Relaxed structures from a DFT study of Mn at the (10-12)[1-210] symmetric tilt grain boundary in hcp Ru

They can include metastable forms and reference structures, such as a clean host or a free molecule. Learned potentials proposed many of the starting structures, and made any amorphous part.

A slab (1 Mn and 128 Ru atoms, net moment 3.8 μB), relaxed in r2SCAN with the first 24 atoms held:
129
Lattice="5.4082 6.3328 0 -5.4082 6.3328 0 0 0 37.48" pbc="T T F"
Ru -1.355 2.979 18.369
Ru 1.349 2.979 18.369
Ru -1.355 9.312 18.369
Ru 1.349 9.312 18.369
Ru -4.059 5.704 19.002
Ru -1.355 5.704 19.002
Ru 1.349 5.704 19.002
Ru 4.053 5.704 19.002
Ru -0.003 1.263 20.306
Ru -2.707 3.853 20.322
Ru -0.003 3.853 20.322
Ru 2.701 3.853 20.322
Ru -2.707 7.596 20.306
Ru -0.003 7.596 20.306
Ru 2.701 7.596 20.306
Ru -0.003 10.186 20.322
Ru -4.059 5.711 21.623
Ru -1.355 5.711 21.623
Ru 1.349 5.712 21.623
Ru 4.053 5.711 21.623
Ru -1.355 2.977 22.276
Ru 1.349 2.977 22.276
Ru -1.355 9.31 22.276
Ru 1.349 9.31 22.276
Mn 1.347 4.117 5.885
Ru -4.062 6.771 6.473
Ru -1.35 6.785 6.482
Ru 1.347 6.791 6.471
Ru 4.044 6.784 6.482
Ru -0.006 2.428 7.431
Ru -2.706 8.761 7.431
Ru -0.006 8.781 7.444
Ru 2.701 8.781 7.444
Ru -2.713 5.084 7.909
Ru -0.032 5.075 7.908
Ru 2.726 5.076 7.907
Ru -0.002 11.416 7.909
Ru -4.061 7.065 8.939
Ru 1.347 7.071 8.936
Ru -1.354 7.061 8.96
Ru 4.048 7.062 8.959
Ru -1.353 3.328 9.514
Ru 1.347 3.327 9.513
Ru -1.361 9.66 9.513
Ru 1.348 9.662 9.513
Ru -2.711 5.328 10.547
Ru -0.003 11.661 10.546
Ru -0.005 5.327 10.556
Ru 2.7 5.327 10.556
Ru -0.003 1.592 11.067
Ru -2.71 7.924 11.067
Ru -0.002 7.923 11.072
Ru 2.696 7.923 11.071
Ru -1.358 3.61 12.137
Ru 1.347 3.61 12.137
Ru -1.356 9.942 12.137
Ru 1.347 9.941 12.137
Ru -4.061 6.191 12.647
Ru -1.358 6.194 12.646
Ru 1.347 6.194 12.649
Ru 4.053 6.194 12.646
Ru -0.005 1.87 13.698
Ru -2.708 8.203 13.698
Ru -0.004 8.203 13.699
Ru 2.699 8.203 13.699
Ru -2.709 4.465 14.235
Ru -0.004 4.465 14.234
Ru 2.699 4.465 14.234
Ru -0.005 10.798 14.234
Ru -4.061 6.481 15.286
Ru -1.356 6.481 15.286
Ru 1.348 6.479 15.287
Ru 4.052 6.481 15.286
Ru -1.356 2.737 15.786
Ru 1.348 2.737 15.786
Ru -1.356 9.07 15.786
Ru 1.348 9.07 15.786
Ru -2.707 4.728 16.862
Ru -0.003 4.728 16.862
Ru 2.701 4.728 16.862
Ru -0.003 11.061 16.862
Ru -0.003 0.98 17.397
Ru -2.708 7.312 17.397
Ru -0.004 7.313 17.398
Ru 2.701 7.313 17.398
Ru -0.003 0.98 23.232
Ru -2.707 7.313 23.232
Ru -0.003 7.313 23.232
Ru 2.701 7.313 23.232
Ru -2.706 4.73 23.767
Ru -0.002 4.729 23.767
Ru 2.702 4.73 23.767
Ru -0.002 11.062 23.767
Ru -1.354 2.742 24.86
Ru 1.35 2.742 24.86
Ru -1.354 9.074 24.86
Ru 1.35 9.074 24.86
Ru -4.058 6.489 25.331
Ru -1.354 6.489 25.331
Ru 1.35 6.489 25.331
Ru 4.054 6.489 25.331
Ru -2.707 4.471 26.397
Ru -0.002 4.471 26.397
Ru 2.702 4.471 26.397
Ru -0.002 10.804 26.397
Ru -0.002 1.86 26.943
Ru -2.706 8.192 26.943
Ru -0.002 8.192 26.943
Ru 2.702 8.192 26.943
Ru -4.057 6.203 27.969
Ru -1.353 6.203 27.969
Ru 1.351 6.203 27.969
Ru 4.055 6.203 27.969
Ru -1.355 3.607 28.526
Ru 1.349 3.607 28.526
Ru -1.355 9.939 28.526
Ru 1.349 9.939 28.526
Ru -0.002 1.62 29.577
Ru -2.706 7.953 29.577
Ru -0.002 7.953 29.577
Ru 2.702 7.953 29.577
Ru -2.705 5.311 30.032
Ru -0.001 5.311 30.032
Ru 2.703 5.311 30.032
Ru -0.001 11.644 30.032
Ru -1.354 3.323 30.986
Ru 1.35 3.323 30.986
Ru -1.354 9.656 30.986
Ru 1.35 9.656 30.986

A slab (1 Mn and 127 Ru atoms, net moment 1 μB), relaxed in r2SCAN with the first 24 atoms held:
128
Lattice="5.4082 6.3328 0 -5.4082 6.3328 0 0 0 37.48" pbc="T T F"
Ru -1.355 2.979 18.369
Ru 1.349 2.979 18.369
Ru -1.355 9.312 18.369
Ru 1.349 9.312 18.369
Ru -4.059 5.704 19.002
Ru -1.355 5.704 19.002
Ru 1.349 5.704 19.002
Ru 4.053 5.704 19.002
Ru -0.003 1.263 20.306
Ru -2.707 3.853 20.322
Ru -0.003 3.853 20.322
Ru 2.701 3.853 20.322
Ru -2.707 7.596 20.306
Ru -0.003 7.596 20.306
Ru 2.701 7.596 20.306
Ru -0.003 10.186 20.322
Ru -4.059 5.711 21.623
Ru -1.355 5.711 21.623
Ru 1.349 5.712 21.623
Ru 4.053 5.711 21.623
Ru -1.355 2.977 22.276
Ru 1.349 2.977 22.276
Ru -1.355 9.31 22.276
Ru 1.349 9.31 22.276
Ru -4.075 6.786 6.5
Ru -1.353 6.768 6.53
Ru 1.368 6.785 6.5
Ru 4.055 6.786 6.492
Ru 0.004 2.438 7.452
Ru -2.692 8.758 7.461
Ru -0.011 8.757 7.461
Ru 2.7 8.771 7.452
Ru -2.687 5.083 7.911
Ru -0.017 5.083 7.911
Ru 2.703 5.081 7.911
Ru 0.001 11.414 7.911
Ru -4.064 7.065 8.954
Mn -1.352 7.077 8.954
Ru 1.359 7.065 8.953
Ru 4.056 7.067 8.95
Ru -1.352 3.334 9.525
Ru 1.356 3.326 9.518
Ru -1.352 9.67 9.529
Ru 1.348 9.659 9.518
Ru -2.705 5.324 10.542
Ru 0 5.324 10.542
Ru 2.701 5.327 10.546
Ru 0.002 11.66 10.546
Ru -0.003 1.596 11.079
Ru -2.702 7.936 11.081
Ru -0.003 7.936 11.079
Ru 2.706 7.929 11.079
Ru -1.353 3.614 12.144
Ru 1.347 3.616 12.138
Ru -1.353 9.939 12.136
Ru 1.355 9.949 12.138
Ru -4.057 6.192 12.644
Ru -1.353 6.195 12.642
Ru 1.351 6.192 12.644
Ru 4.055 6.194 12.646
Ru -0.001 1.872 13.703
Ru -2.705 8.204 13.702
Ru -0.002 8.204 13.702
Ru 2.702 8.205 13.703
Ru -2.706 4.469 14.237
Ru -0.002 4.469 14.237
Ru 2.702 4.467 14.234
Ru -0.001 10.8 14.234
Ru -4.059 6.485 15.288
Ru -1.354 6.482 15.285
Ru 1.35 6.485 15.288
Ru 4.054 6.481 15.285
Ru -1.354 2.739 15.788
Ru 1.35 2.739 15.787
Ru -1.354 9.071 15.784
Ru 1.35 9.072 15.787
Ru -2.706 4.73 16.863
Ru -0.002 4.73 16.863
Ru 2.703 4.731 16.864
Ru -0.002 11.063 16.864
Ru -0.002 0.982 17.4
Ru -2.707 7.314 17.398
Ru -0.002 7.314 17.399
Ru 2.701 7.315 17.4
Ru -0.003 0.98 23.232
Ru -2.707 7.313 23.232
Ru -0.003 7.313 23.232
Ru 2.701 7.313 23.232
Ru -2.706 4.731 23.767
Ru -0.002 4.731 23.767
Ru 2.702 4.73 23.767
Ru -0.002 11.063 23.767
Ru -1.354 2.743 24.86
Ru 1.35 2.743 24.86
Ru -1.354 9.075 24.86
Ru 1.35 9.075 24.86
Ru -4.058 6.491 25.331
Ru -1.354 6.491 25.331
Ru 1.35 6.491 25.331
Ru 4.054 6.49 25.331
Ru -2.706 4.472 26.396
Ru -0.002 4.472 26.396
Ru 2.702 4.472 26.396
Ru -0.002 10.805 26.396
Ru -0.002 1.861 26.943
Ru -2.706 8.194 26.943
Ru -0.002 8.194 26.943
Ru 2.702 8.194 26.943
Ru -4.057 6.205 27.969
Ru -1.353 6.205 27.969
Ru 1.351 6.205 27.969
Ru 4.055 6.205 27.969
Ru -1.355 3.608 28.525
Ru 1.35 3.608 28.525
Ru -1.355 9.941 28.525
Ru 1.349 9.941 28.525
Ru -0.002 1.622 29.577
Ru -2.706 7.955 29.576
Ru -0.002 7.955 29.576
Ru 2.702 7.955 29.576
Ru -2.705 5.313 30.031
Ru -0.001 5.313 30.031
Ru 2.703 5.313 30.031
Ru -0.001 11.646 30.031
Ru -1.354 3.326 30.986
Ru 1.35 3.326 30.986
Ru -1.354 9.658 30.986
Ru 1.35 9.658 30.986

A slab (1 Mn and 127 Ru atoms, net moment 2.4 μB), relaxed in r2SCAN with the first 24 atoms held:
128
Lattice="5.4082 6.3328 0 -5.4082 6.3328 0 0 0 37.48" pbc="T T F"
Ru -1.355 2.979 18.369
Ru 1.349 2.979 18.369
Ru -1.355 9.312 18.369
Ru 1.349 9.312 18.369
Ru -4.059 5.704 19.002
Ru -1.355 5.704 19.002
Ru 1.349 5.704 19.002
Ru 4.053 5.704 19.002
Ru -0.003 1.263 20.306
Ru -2.707 3.853 20.322
Ru -0.003 3.853 20.322
Ru 2.701 3.853 20.322
Ru -2.707 7.596 20.306
Ru -0.003 7.596 20.306
Ru 2.701 7.596 20.306
Ru -0.003 10.186 20.322
Ru -4.059 5.711 21.623
Ru -1.355 5.711 21.623
Ru 1.349 5.712 21.623
Ru 4.053 5.711 21.623
Ru -1.355 2.977 22.276
Ru 1.349 2.977 22.276
Ru -1.355 9.31 22.276
Ru 1.349 9.31 22.276
Ru -4.069 6.774 6.493
Ru -1.337 6.773 6.493
Ru 1.349 6.791 6.489
Ru 4.062 6.79 6.489
Mn -2.702 8.831 7.337
Ru 0.026 8.774 7.45
Ru -0.024 2.441 7.45
Ru 2.706 8.77 7.451
Ru -2.703 5.088 7.936
Ru 0.001 5.079 7.905
Ru 2.705 5.123 7.943
Ru 0.002 11.412 7.905
Ru -4.056 7.053 8.972
Ru -1.352 7.053 8.972
Ru 1.341 7.078 8.955
Ru 4.067 7.079 8.955
Ru -1.358 3.343 9.521
Ru 1.367 3.338 9.511
Ru -1.365 9.671 9.511
Ru 1.36 9.675 9.52
Ru -0.003 5.343 10.543
Ru 2.704 5.324 10.538
Ru 0.003 11.675 10.543
Ru -2.704 5.337 10.551
Ru 0.001 1.6 11.075
Ru -2.704 7.934 11.064
Ru -0.002 7.933 11.075
Ru 2.704 7.934 11.081
Ru -1.35 3.617 12.145
Ru 1.349 3.617 12.137
Ru 1.348 9.949 12.145
Ru -1.351 9.95 12.138
Ru 1.35 6.198 12.646
Ru 4.056 6.198 12.646
Ru -4.058 6.2 12.652
Ru -1.352 6.2 12.651
Ru -0.002 1.878 13.701
Ru -2.706 8.205 13.696
Ru -0.001 8.211 13.701
Ru 2.703 8.205 13.697
Ru -2.706 4.472 14.238
Ru 0 4.471 14.237
Ru 2.703 4.466 14.228
Ru -0.002 10.804 14.237
Ru -4.058 6.486 15.286
Ru -1.354 6.486 15.286
Ru 1.351 6.486 15.288
Ru 4.053 6.486 15.288
Ru -1.355 2.741 15.788
Ru 1.35 2.741 15.786
Ru -1.355 9.074 15.786
Ru 1.35 9.074 15.788
Ru -2.706 4.728 16.863
Ru -0.001 4.731 16.863
Ru 2.702 4.731 16.861
Ru -0.002 11.063 16.863
Ru -0.003 0.981 17.398
Ru -2.707 7.314 17.399
Ru -0.003 7.314 17.398
Ru 2.701 7.313 17.397
Ru -0.003 0.981 23.232
Ru -2.707 7.313 23.232
Ru -0.003 7.313 23.232
Ru 2.701 7.313 23.231
Ru -2.706 4.731 23.766
Ru -0.002 4.731 23.766
Ru 2.702 4.731 23.766
Ru -0.002 11.063 23.766
Ru -1.354 2.743 24.86
Ru 1.35 2.743 24.86
Ru -1.354 9.076 24.86
Ru 1.35 9.076 24.86
Ru -4.058 6.491 25.33
Ru -1.354 6.491 25.33
Ru 1.35 6.491 25.33
Ru 4.054 6.491 25.33
Ru -2.706 4.473 26.396
Ru -0.002 4.473 26.396
Ru 2.702 4.473 26.396
Ru -0.002 10.806 26.396
Ru -0.002 1.862 26.942
Ru -2.706 8.195 26.942
Ru -0.002 8.195 26.942
Ru 2.702 8.195 26.942
Ru -4.057 6.206 27.968
Ru -1.353 6.206 27.968
Ru 1.351 6.206 27.968
Ru 4.055 6.206 27.968
Ru -1.355 3.61 28.525
Ru 1.35 3.61 28.525
Ru -1.355 9.942 28.525
Ru 1.349 9.942 28.525
Ru -0.002 1.624 29.576
Ru -2.706 7.956 29.576
Ru -0.002 7.957 29.576
Ru 2.702 7.957 29.576
Ru -2.705 5.315 30.031
Ru -0.001 5.314 30.031
Ru 2.703 5.315 30.031
Ru -0.001 11.647 30.031
Ru -1.354 3.327 30.985
Ru 1.35 3.327 30.985
Ru -1.354 9.66 30.985
Ru 1.35 9.66 30.985

A slab (1 Mn and 127 Ru atoms, net moment 2.6 μB), relaxed in r2SCAN with the first 24 atoms held:
128
Lattice="5.4082 6.3328 0 -5.4082 6.3328 0 0 0 37.48" pbc="T T F"
Ru -1.355 2.979 18.369
Ru 1.349 2.979 18.369
Ru -1.355 9.312 18.369
Ru 1.349 9.312 18.369
Ru -4.059 5.704 19.002
Ru -1.355 5.704 19.002
Ru 1.349 5.704 19.002
Ru 4.053 5.704 19.002
Ru -0.003 1.263 20.306
Ru -2.707 3.853 20.322
Ru -0.003 3.853 20.322
Ru 2.701 3.853 20.322
Ru -2.707 7.596 20.306
Ru -0.003 7.596 20.306
Ru 2.701 7.596 20.306
Ru -0.003 10.186 20.322
Ru -4.059 5.711 21.623
Ru -1.355 5.711 21.623
Ru 1.349 5.712 21.623
Ru 4.053 5.711 21.623
Ru -1.355 2.977 22.276
Ru 1.349 2.977 22.276
Ru -1.355 9.31 22.276
Ru 1.349 9.31 22.276
Ru -4.057 6.785 6.492
Ru -1.353 6.785 6.492
Ru 1.352 6.785 6.492
Ru 4.056 6.785 6.492
Ru 0.001 2.439 7.447
Ru -2.703 8.772 7.447
Ru 0.001 8.772 7.447
Ru 2.705 8.772 7.447
Ru -2.704 5.086 7.915
Ru 0.001 5.086 7.915
Ru 2.705 5.086 7.915
Ru 0.001 11.418 7.915
Ru -4.056 7.072 8.951
Ru -1.352 7.072 8.951
Ru 1.352 7.072 8.951
Ru 4.056 7.072 8.951
Ru -1.351 3.335 9.516
Ru 1.353 3.335 9.516
Ru -1.351 9.668 9.516
Ru 1.353 9.668 9.516
Ru -2.704 5.33 10.546
Ru 0 5.33 10.546
Ru 2.704 5.33 10.546
Ru 0 11.662 10.546
Ru 0 1.598 11.075
Ru -2.704 7.931 11.076
Ru 0 7.931 11.075
Ru 2.704 7.931 11.075
Ru -1.353 3.615 12.141
Ru 1.351 3.615 12.141
Ru -1.353 9.948 12.141
Ru 1.352 9.948 12.141
Ru -4.057 6.197 12.646
Ru -1.353 6.197 12.646
Ru 1.351 6.197 12.646
Ru 4.056 6.197 12.646
Ru -0.001 1.873 13.7
Ru -2.705 8.206 13.7
Ru -0.001 8.206 13.7
Ru 2.703 8.206 13.7
Ru -2.705 4.468 14.235
Ru -0.001 4.468 14.235
Ru 2.703 4.468 14.235
Ru -0.001 10.801 14.235
Ru -4.058 6.483 15.286
Ru -1.354 6.484 15.286
Ru 1.35 6.484 15.286
Ru 4.054 6.484 15.286
Ru -1.354 2.74 15.787
Ru 1.35 2.74 15.787
Ru -1.354 9.073 15.787
Ru 1.35 9.072 15.787
Ru -2.706 4.73 16.863
Ru -0.001 4.73 16.863
Ru 2.703 4.731 16.863
Ru -0.002 11.063 16.863
Ru -0.002 0.981 17.398
Ru -2.707 7.314 17.398
Ru -0.002 7.314 17.398
Ru 2.701 7.314 17.398
Ru -0.004 0.981 23.23
Ru -2.707 7.315 23.235
Ru -0.004 7.314 23.235
Ru 2.702 7.314 23.231
Ru -2.705 4.733 23.763
Ru -0.003 4.733 23.763
Ru 2.701 4.732 23.763
Ru -0.001 11.065 23.763
Ru -1.355 2.74 24.863
Ru 1.347 2.743 24.859
Ru -1.354 9.075 24.86
Ru 1.352 9.076 24.859
Ru -4.059 6.483 25.338
Ru -1.354 6.486 25.332
Ru 1.351 6.484 25.337
Ru 4.054 6.494 25.341
Ru -2.711 4.467 26.391
Ru 0.001 4.468 26.391
Ru 2.702 4.474 26.393
Ru -0.003 10.807 26.394
Ru -0.005 1.859 26.942
Ru -2.704 8.203 26.945
Ru -0.003 8.202 26.945
Ru 2.706 8.192 26.942
Ru -4.046 6.217 27.971
Ru -1.354 6.217 27.966
Ru 1.34 6.216 27.971
Ru 4.055 6.194 27.984
Ru -1.355 3.606 28.521
Ru 1.358 3.617 28.521
Ru -1.354 9.974 28.525
Ru 1.341 9.95 28.521
Ru -0.004 1.623 29.574
Ru -2.72 7.928 29.552
Ru 0.011 7.927 29.553
Ru 2.704 7.955 29.573
Ru -2.691 5.313 30.028
Ru -0.013 5.313 30.027
Ru 2.686 5.338 30.023
Ru 0.017 11.67 30.022
Ru -1.354 3.329 30.979
Ru 1.317 3.332 30.981
Ru 1.384 9.664 30.981
Mn -1.354 9.62 31.152
